Relaxed surfaces of LuZrCo4 (F-43m)

Miller indices refer to the conventional cell with roughly a = 6.9 Å. A slab's termination, or an adsorbate's site, needn't be the most stable one. Unless it was free, the lattice is the bulk crystal's, which may come from another functional.

A (100) slab (40 Co, 10 Lu and 10 Zr atoms), relaxed in PBEsol:
60
Lattice="6.846 0 0 0 6.846 0 0 0 32.3549" pbc="T T F"
Zr 5.134 1.711 7.917
Co 2.71 1.044 8.637
Co 0.713 2.379 8.637
Co 5.802 4.137 8.636
Co 4.467 6.132 8.636
Lu 3.085 3.761 8.951
Lu 0.338 6.508 8.951
Co 0.792 4.215 10.236
Co 2.631 6.054 10.236
Co 4.328 0.904 10.303
Co 5.941 2.519 10.303
Zr 1.711 1.711 10.969
Zr 5.134 5.134 10.969
Co 6.026 0.821 11.91
Co 4.243 2.602 11.91
Co 2.583 4.263 11.852
Co 0.84 6.006 11.852
Lu 0.001 3.424 12.758
Lu 3.422 6.845 12.758
Co 0.868 0.843 13.619
Co 2.555 2.58 13.619
Co 4.266 4.291 13.616
Co 6.003 5.978 13.616
Zr 5.134 1.711 14.449
Zr 1.711 5.134 14.461
Co 2.57 0.859 15.325
Co 0.853 2.564 15.325
Co 5.986 4.276 15.319
Co 4.283 5.993 15.319
Lu 6.843 0 16.177
Lu 3.426 3.423 16.177
Co 4.283 0.853 17.035
Co 5.986 2.57 17.035
Co 0.853 4.282 17.029
Co 2.57 5.987 17.029
Zr 1.711 1.711 17.894
Zr 5.134 5.134 17.906
Co 6.003 0.868 18.739
Co 4.266 2.555 18.739
Co 2.555 4.266 18.736
Co 0.868 6.003 18.736
Lu 3.422 0.001 19.597
Lu 0.001 3.422 19.597
Co 4.243 4.244 20.445
Co 6.026 6.025 20.445
Co 0.84 0.84 20.503
Co 2.583 2.583 20.503
Zr 5.134 1.711 21.386
Zr 1.711 5.134 21.386
Co 2.631 0.792 22.119
Co 0.792 2.631 22.119
Co 5.941 4.327 22.051
Co 4.328 5.942 22.051
Lu 0.338 0.338 23.404
Lu 3.085 3.085 23.404
Co 4.467 0.714 23.719
Co 5.802 2.709 23.719
Co 0.713 4.467 23.718
Co 2.71 5.802 23.718
Zr 5.134 5.134 24.438

A (100) slab (20 Co, 5 Lu and 5 Zr atoms), relaxed in PBEsol with the first 15 atoms held:
30
Lattice="4.8408 0 0 0 4.8408 0 0 0 31.498" pbc="T T F"
Co 0 1.212 11.9
Co 0 3.629 11.9
Zr 2.42 0 12.754
Co 1.209 2.42 13.609
Co 3.632 2.42 13.609
Lu 0 0 14.466
Co 2.42 1.209 15.323
Co 2.42 3.632 15.323
Zr 0 2.42 16.177
Co 1.212 0 17.032
Co 3.629 0 17.032
Lu 2.42 2.42 17.889
Co 0 1.212 18.746
Co 0 3.629 18.746
Zr 2.42 0 19.6
Lu 0 0 7.557
Co 2.42 1.261 8.558
Co 2.42 3.58 8.558
Zr 0 2.42 9.431
Co 1.197 0 10.123
Co 3.644 0 10.123
Lu 2.42 2.42 11.063
Co 1.186 2.42 20.479
Co 3.655 2.42 20.479
Lu 0 0 21.331
Co 2.42 1.243 22.153
Co 2.42 3.598 22.153
Zr 0 2.42 23.11
Co 1.196 0 23.697
Co 3.645 0 23.697

A (111) slab (32 Co, 8 Lu and 8 Zr atoms), relaxed in PBEsol with the first 22 atoms held:
48
Lattice="4.8408 0 0 0 8.3845 0 0 0 31.0501" pbc="T T F"
Co 1.212 0.7 13.054
Co 3.629 0.7 13.054
Co 2.42 2.793 13.054
Co 1.209 4.892 13.054
Co 3.632 4.892 13.054
Co 0 6.985 13.054
Zr 0 2.795 14.537
Zr 2.42 6.987 14.537
Co 0 0 15.033
Co 2.42 4.192 15.033
Lu 2.42 1.397 15.525
Lu 0 5.59 15.525
Co 0 1.396 17.007
Co 1.212 3.494 17.007
Co 3.629 3.494 17.007
Co 2.42 5.588 17.007
Co 1.209 7.687 17.007
Co 3.632 7.687 17.007
Zr 2.42 1.397 18.489
Zr 0 5.59 18.489
Co 0 2.795 18.985
Co 2.42 6.987 18.985
Lu 0 0 7.682
Co 2.42 0.004 9.142
Co 1.183 2.032 9.193
Co 3.658 2.032 9.193
Co 0 4.202 9.169
Co 1.195 6.364 9.18
Co 3.645 6.364 9.18
Zr 2.42 4.187 10.234
Zr 0 0.015 10.644
Co 2.42 1.386 11.102
Co 0 5.598 11.082
Lu 0 2.864 11.56
Lu 2.42 6.925 11.58
Lu 2.42 4.209 19.48
Lu 0 8.37 19.488
Co 1.22 2.125 20.927
Co 3.621 2.125 20.927
Co 2.42 8.376 20.928
Co 0 4.195 21.012
Co 1.216 6.276 20.973
Co 3.625 6.276 20.973
Zr 0 0.306 22.439
Zr 2.42 3.959 22.431
Co 2.42 1.222 22.844
Co 0 5.755 22.845
Lu 2.42 6.956 23.473

A (311) slab (20 Co, 5 Lu and 5 Zr atoms), relaxed in PBEsol with the first 11 atoms held:
30
Lattice="4.8408 0 0 -2.4204 8.0276 0 0 0 24.7863" pbc="T T F"
Co 1.209 2.555 10.715
Co 3.632 2.555 10.715
Co 0 6.569 10.718
Zr 2.42 5.108 10.974
Co 2.42 0.728 11.748
Lu 0 4.379 12.522
Co 2.42 2.92 12.782
Co -1.209 6.933 12.779
Co 1.209 6.933 12.779
Zr 0 1.46 13.038
Co 2.42 5.107 13.812
Co 0 0.024 7.931
Lu 2.42 3.782 8.184
Co 0 2.135 8.762
Co -1.219 6.214 8.783
Co 1.219 6.214 8.783
Zr 2.42 0.671 8.909
Co 0 4.349 9.617
Lu 0 0.008 10.517
Lu 2.42 0.697 14.533
Co 2.42 7.28 14.818
Co 1.236 3.28 14.859
Co 3.605 3.28 14.859
Zr 0 5.797 15.124
Co 0 1.493 15.897
Co -1.171 7.713 16.743
Co 1.171 7.713 16.743
Co 0 3.718 16.811
Lu 2.42 5.263 17.004
Zr 2.42 2.156 17.058

A (331) slab (28 Co, 7 Lu and 7 Zr atoms), relaxed in PBEsol with the first 16 atoms held:
42
Lattice="4.8408 0 0 2.4204 10.5503 0 0 0 26.039" pbc="T T F"
Lu 2.42 3.887 10.959
Co 1.209 1.389 11.547
Co 3.632 1.389 11.547
Co 2.42 6.663 11.55
Zr 2.42 9.44 12.137
Co 4.841 3.33 12.332
Lu 4.841 7.774 12.529
Co 2.42 -0.001 13.12
Co 1.212 5.276 13.118
Co 3.629 5.276 13.118
Zr 2.42 2.776 13.707
Co 2.42 7.217 13.902
Lu 4.841 1.111 14.1
Co 4.841 3.886 14.691
Co 3.632 9.163 14.689
Co 6.049 9.163 14.689
Co 4.841 2.32 7.826
Lu 4.841 6.76 7.836
Co 1.199 4.219 8.559
Co 3.642 4.219 8.559
Co 4.841 9.556 8.571
Zr 2.42 1.721 8.943
Lu 2.42 10.36 9.089
Co 2.42 6.114 9.252
Co 4.841 2.746 10.028
Co 3.649 8.031 9.998
Co 6.032 8.031 9.998
Zr 4.841 5.558 10.569
Co 4.841 10.017 10.787
Zr 4.841 6.737 15.295
Co 2.42 0.51 15.46
Lu 2.42 5.005 15.599
Co 1.215 2.502 16.204
Co 3.625 2.502 16.204
Co 2.42 7.822 16.296
Zr 4.841 0.259 16.948
Co 4.841 4.366 17.008
Lu 4.841 8.8 17.514
Co 3.616 6.232 17.605
Co 6.065 6.232 17.605
Co 2.42 0.992 17.68
Zr 2.42 3.59 18.178

A (110) slab (20 Co, 5 Lu and 5 Zr atoms), relaxed in PBEsol:
30
Lattice="4.8408 0 0 0 6.846 0 0 0 27.3453" pbc="T T F"
Co 0 2.523 7.876
Lu 0 6.702 8.538
Zr 2.42 1.853 8.837
Co 1.216 4.241 9.018
Co 3.624 4.241 9.018
Co 2.42 6.041 9.967
Co 0 2.53 10.118
Co 1.205 0.857 11.206
Co 3.636 0.857 11.206
Zr 0 5.204 11.207
Lu 2.42 3.437 11.33
Co 2.42 6.011 12.449
Co 0 2.568 12.486
Lu 0 0.005 13.673
Zr 2.42 1.675 13.673
Co 1.192 4.3 13.673
Co 3.649 4.3 13.673
Co 0 2.568 14.859
Co 2.42 6.011 14.897
Lu 2.42 3.437 16.015
Co 1.205 0.857 16.139
Co 3.636 0.857 16.139
Zr 0 5.204 16.138
Co 0 2.53 17.227
Co 2.42 6.041 17.378
Co 1.216 4.241 18.328
Co 3.624 4.241 18.328
Zr 2.42 1.853 18.508
Lu 0 6.702 18.807
Co 0 2.523 19.47

A (211) slab (32 Co, 8 Lu and 8 Zr atoms), relaxed in PBEsol with the first 18 atoms held:
48
Lattice="4.8408 0 0 0 11.8575 0 0 0 25.7235" pbc="T T F"
Lu 0 0 11.114
Co 0 4.445 11.114
Zr 0 8.893 11.114
Co 2.42 10.376 11.116
Co 1.209 2.471 11.812
Co 3.632 2.471 11.812
Co 2.42 0.492 12.512
Zr 2.42 4.941 12.512
Co 0 6.423 12.514
Lu 2.42 7.905 12.512
Co 1.212 10.376 13.21
Co 3.629 10.376 13.21
Zr 0 0.988 13.909
Co 2.42 2.471 13.911
Lu 0 3.953 13.909
Co 0 8.397 13.909
Co 1.209 6.423 14.607
Co 3.632 6.423 14.607
Co 1.214 2.475 7.798
Co 3.627 2.475 7.798
Lu 0 8.119 8.127
Zr 0 4.95 8.423
Co 2.42 6.344 8.416
Co 0 0.508 8.453
Co 1.194 10.367 9.13
Co 3.647 10.367 9.13
Zr 2.42 0.894 9.473
Co 2.42 8.36 9.646
Lu 2.42 3.906 9.74
Co 0 2.476 9.782
Co 1.191 6.45 10.397
Co 3.65 6.45 10.397
Co 2.42 4.439 15.317
Zr 2.42 8.842 15.313
Co 0 10.361 15.294
Lu 2.42 11.831 15.257
Co 1.239 2.468 16.013
Co 3.602 2.468 16.013
Zr 0 4.897 16.59
Co 0 0.568 16.737
Co 2.42 6.428 16.707
Lu 0 7.95 17.037
Co 1.221 10.481 17.29
Co 3.62 10.481 17.29
Co 2.42 8.514 17.771
Zr 2.42 0.947 18.006
Co 0 2.678 17.983
Lu 2.42 4.115 18.253

A (210) slab (28 Co, 7 Lu and 7 Zr atoms), relaxed in PBEsol with the first 16 atoms held:
42
Lattice="6.846 0 0 -3.423 7.654 0 0 0 25.9536" pbc="T T F"
Lu 0 6.123 11.063
Co 4.28 1.148 11.444
Co 2.566 4.974 11.446
Zr -1.711 3.827 11.828
Co 2.566 2.68 12.21
Co -2.566 6.506 12.212
Lu 0 1.531 12.594
Co 2.566 0.381 12.977
Co 0.857 4.209 12.975
Zr 1.711 6.889 13.359
Co 4.28 1.914 13.743
Co -0.857 5.742 13.741
Lu 3.423 4.592 14.124
Co -0.857 3.443 14.508
Co -2.566 7.271 14.506
Zr 1.711 2.296 14.89
Co 4.153 5.31 7.794
Lu 6.746 0.218 7.892
Co 0.938 2.688 8.594
Co -0.892 6.589 8.577
Zr 1.76 5.321 8.805
Lu 3.705 2.92 9.063
Co 4.302 0.243 9.23
Co -0.752 4.281 9.195
Co -0.823 1.938 9.962
Co 4.255 5.75 9.972
Zr 1.734 0.826 10.301
Co 0.894 3.475 10.731
Co 2.595 7.275 10.658
Co 6 1.174 15.29
Co 0.816 4.921 15.257
Lu 0.003 7.62 15.597
Co 2.575 6.459 15.996
Co 4.38 2.669 16.101
Zr -1.889 5.415 16.521
Co 2.521 4.16 16.712
Co 0.879 0.431 16.775
Co 2.653 1.854 17.323
Lu 0.117 3.107 17.42
Co 0.804 5.773 17.396
Zr 5.413 0.361 17.79
Co -0.756 7.306 18.05
